Relaxed structures from a DFT study of HfCl4 adsorbed on bare tetragonal W2N(001), of the β-Mo2N type

They can include metastable forms and reference structures, such as a clean host or a free molecule. Learned potentials proposed many of the starting structures, and made any amorphous part.

A slab (Cl4HfN32W64), relaxed in r2SCAN+rVV10 with the first 48 atoms held:
101
Lattice="12.1025 0 0 0 12.1025 0 0 0 27" pbc="T T F"
W 3.026 0 5
W 9.077 0 5
W 0 3.026 5
W 6.051 3.026 5
W 3.026 6.051 5
W 9.077 6.051 5
W 0 9.077 5
W 6.051 9.077 5
N 4.538 1.513 5.143
N 10.59 1.513 5.143
N 1.513 4.538 5.143
N 7.564 4.538 5.143
N 4.538 7.564 5.143
N 10.59 7.564 5.143
N 1.513 10.59 5.143
N 7.564 10.59 5.143
W 0 0 5.286
W 6.051 0 5.286
W 3.026 3.026 5.286
W 9.077 3.026 5.286
W 0 6.051 5.286
W 6.051 6.051 5.286
W 3.026 9.077 5.286
W 9.077 9.077 5.286
W 1.513 1.513 6.96
W 7.564 1.513 6.96
W 4.538 4.538 6.96
W 10.59 4.538 6.96
W 1.513 7.564 6.96
W 7.564 7.564 6.96
W 4.538 10.59 6.96
W 10.59 10.59 6.96
N 3.026 0 7.103
N 9.077 0 7.103
N 0 3.026 7.103
N 6.051 3.026 7.103
N 3.026 6.051 7.103
N 9.077 6.051 7.103
N 0 9.077 7.103
N 6.051 9.077 7.103
W 4.538 1.513 7.246
W 10.59 1.513 7.246
W 1.513 4.538 7.246
W 7.564 4.538 7.246
W 4.538 7.564 7.246
W 10.59 7.564 7.246
W 1.513 10.59 7.246
W 7.564 10.59 7.246
N 1.52 1.518 9.05
N 4.543 10.596 9.05
W 0.036 0.025 9.142
N 7.548 1.505 9.067
W 3.016 3.002 9.097
W 9.058 3.023 9.149
N 4.53 4.522 9.067
N 10.582 4.539 9.081
W 6.049 6.032 9.149
W 12.098 6.062 9.146
N 1.523 7.585 9.075
N 7.565 7.556 9.081
W 3.05 9.113 9.142
W 9.088 9.072 9.146
N 10.611 10.6 9.075
W 6.028 12.093 9.098
W 12.087 3.036 9.345
W 6.076 3.05 9.339
W 3.021 6.048 9.324
W 9.082 6.056 9.35
W 12.073 9.047 9.341
W 6.062 9.061 9.344
W 9.074 12.098 9.324
W 3.026 0 9.352
W 4.537 1.511 11.045
W 10.558 1.502 10.96
W 7.567 4.541 10.975
W 1.534 4.551 10.956
W 4.528 7.532 10.96
W 10.592 7.567 10.975
W 7.577 10.611 10.956
W 1.513 1.444 11.139
W 7.651 1.565 11.071
W 10.614 4.526 11.082
W 4.591 4.625 11.071
W 1.477 7.476 11.073
W 7.552 7.588 11.081
W 1.498 10.574 11.061
W 4.471 10.591 11.139
W 10.502 10.554 11.073
N 3.017 3.101 11.214
N 6.127 12.094 11.214
N 3.019 8.968 11.277
N 11.994 12.095 11.277
N 9.098 3.072 11.403
N 12.068 6.034 11.401
N 6.098 6.072 11.403
N 9.06 9.042 11.401
Hf 3.021 12.097 13.136
Cl 4.749 1.724 13.55
Cl 1.298 1.736 13.628
Cl 1.294 10.371 13.569
Cl 4.762 10.375 13.628

A slab (Cl4HfN32W64), relaxed in rev-vdW-DF2 with the first 48 atoms held:
101
Lattice="12.1522 0 0 0 12.1522 0 0 0 27.1107" pbc="T T F"
W 3.038 0 5.021
W 9.114 0 5.021
W 0 3.038 5.021
W 6.076 3.038 5.021
W 3.038 6.076 5.021
W 9.114 6.076 5.021
W 0 9.114 5.021
W 6.076 9.114 5.021
N 4.557 1.519 5.164
N 10.633 1.519 5.164
N 1.519 4.557 5.164
N 7.595 4.557 5.164
N 4.557 7.595 5.164
N 10.633 7.595 5.164
N 1.519 10.633 5.164
N 7.595 10.633 5.164
W 0 0 5.308
W 6.076 0 5.308
W 3.038 3.038 5.308
W 9.114 3.038 5.308
W 0 6.076 5.308
W 6.076 6.076 5.308
W 3.038 9.114 5.308
W 9.114 9.114 5.308
W 1.519 1.519 6.989
W 7.595 1.519 6.989
W 4.557 4.557 6.989
W 10.633 4.557 6.989
W 1.519 7.595 6.989
W 7.595 7.595 6.989
W 4.557 10.633 6.989
W 10.633 10.633 6.989
N 3.038 0 7.132
N 9.114 0 7.132
N 0 3.038 7.132
N 6.076 3.038 7.132
N 3.038 6.076 7.132
N 9.114 6.076 7.132
N 0 9.114 7.132
N 6.076 9.114 7.132
W 4.557 1.519 7.276
W 10.633 1.519 7.276
W 1.519 4.557 7.276
W 7.595 4.557 7.276
W 4.557 7.595 7.276
W 10.633 7.595 7.276
W 1.519 10.633 7.276
W 7.595 10.633 7.276
N 1.518 1.52 9.092
N 7.609 1.524 9.113
N 4.543 4.551 9.113
N 10.634 4.556 9.092
N 1.513 7.58 9.113
N 7.592 7.598 9.122
N 4.56 10.63 9.122
N 10.639 10.647 9.113
W 0.015 0.025 9.169
W 6.086 0 9.184
W 3.015 3.021 9.167
W 9.138 3.054 9.167
W 6.065 6.077 9.183
W 12.136 6.052 9.168
W 3.04 9.102 9.184
W 9.114 9.124 9.183
W 0 3.038 9.388
W 6.075 3.037 9.37
W 3.058 6.096 9.382
W 9.104 6.087 9.387
W 6.075 9.113 9.392
W 12.151 9.113 9.37
W 3.05 12.142 9.387
W 9.095 12.133 9.382
W 4.581 1.529 11.024
W 7.571 4.547 11.023
W 4.556 7.594 11.036
W 10.643 7.62 11.024
W 1.509 10.608 11.022
W 7.596 10.634 11.035
W 7.517 1.48 11.126
W 10.63 1.518 11.111
W 1.522 4.558 11.111
W 4.634 4.596 11.126
W 7.61 7.58 11.135
W 1.557 7.672 11.126
W 4.542 10.648 11.135
W 10.595 10.556 11.126
W 1.486 1.549 11.192
W 10.665 4.526 11.191
N 3.123 3.034 11.298
N 9.029 3.042 11.298
N 12.148 6.162 11.299
N 0.004 12.066 11.3
N 6.089 6.112 11.436
N 3.073 9.127 11.436
N 9.078 9.101 11.435
N 6.063 12.116 11.436
Hf 0 3.038 13.211
Cl 10.418 1.304 13.619
Cl 1.733 4.77 13.619
Cl 1.736 1.3 13.685
Cl 10.415 4.774 13.685

A slab (Cl4HfN32W64), relaxed in vdW-DF2 with the first 48 atoms held:
101
Lattice="12.4571 0 0 0 12.4571 0 0 0 27.7911" pbc="T T F"
W 3.115 0 5.146
W 9.343 0 5.146
W 0 3.115 5.146
W 6.228 3.115 5.146
W 3.115 6.228 5.146
W 9.343 6.228 5.146
W 0 9.343 5.146
W 6.228 9.343 5.146
N 4.671 1.557 5.294
N 10.9 1.557 5.294
N 1.557 4.671 5.294
N 7.786 4.671 5.294
N 4.671 7.786 5.294
N 10.9 7.786 5.294
N 1.557 10.9 5.294
N 7.786 10.9 5.294
W 0 0 5.441
W 6.228 0 5.441
W 3.115 3.115 5.441
W 9.343 3.115 5.441
W 0 6.228 5.441
W 6.228 6.228 5.441
W 3.115 9.343 5.441
W 9.343 9.343 5.441
W 1.557 1.557 7.164
W 7.786 1.557 7.164
W 4.671 4.671 7.164
W 10.9 4.671 7.164
W 1.557 7.786 7.164
W 7.786 7.786 7.164
W 4.671 10.9 7.164
W 10.9 10.9 7.164
N 3.115 0 7.311
N 9.343 0 7.311
N 0 3.115 7.311
N 6.228 3.115 7.311
N 3.115 6.228 7.311
N 9.343 6.228 7.311
N 0 9.343 7.311
N 6.228 9.343 7.311
W 4.671 1.557 7.458
W 10.9 1.557 7.458
W 1.557 4.671 7.458
W 7.786 4.671 7.458
W 4.671 7.786 7.458
W 10.9 7.786 7.458
W 1.557 10.9 7.458
W 7.786 10.9 7.458
N 1.56 1.555 9.326
N 10.898 4.673 9.325
W 0.025 0.033 9.386
N 7.815 1.572 9.358
W 3.083 3.087 9.383
W 9.375 3.14 9.384
N 4.642 4.656 9.358
W 6.216 6.231 9.41
W 12.431 6.196 9.385
N 1.541 7.756 9.358
N 7.781 7.791 9.368
W 3.117 9.329 9.41
W 9.341 9.354 9.41
N 4.676 10.895 9.368
N 10.916 10.93 9.358
W 6.24 12.456 9.41
W 6.228 3.113 9.646
W 12.456 9.341 9.646
W 0 3.114 9.659
W 9.328 6.245 9.674
W 3.174 6.288 9.67
W 6.227 9.342 9.686
W 3.131 12.442 9.674
W 9.284 12.398 9.67
W 4.686 1.593 11.31
W 7.772 4.636 11.308
W 4.673 7.787 11.337
W 10.936 7.801 11.309
W 1.522 10.885 11.308
W 7.785 10.899 11.336
W 7.656 1.473 11.425
W 10.898 1.556 11.394
W 1.559 4.671 11.394
W 4.801 4.756 11.425
W 7.814 7.758 11.44
W 1.641 7.914 11.425
W 10.817 10.771 11.425
W 4.643 10.928 11.44
W 1.502 1.609 11.482
W 10.954 4.618 11.482
N 3.212 3.121 11.553
N 9.246 3.107 11.554
N 0.007 6.327 11.555
N 12.45 12.359 11.555
N 6.266 6.286 11.755
N 9.286 9.305 11.754
N 3.171 9.38 11.754
N 6.191 12.4 11.754
Hf 0 3.114 13.576
Cl 10.692 1.35 14.014
Cl 1.764 4.877 14.014
Cl 1.776 1.336 14.054
Cl 10.68 4.891 14.054
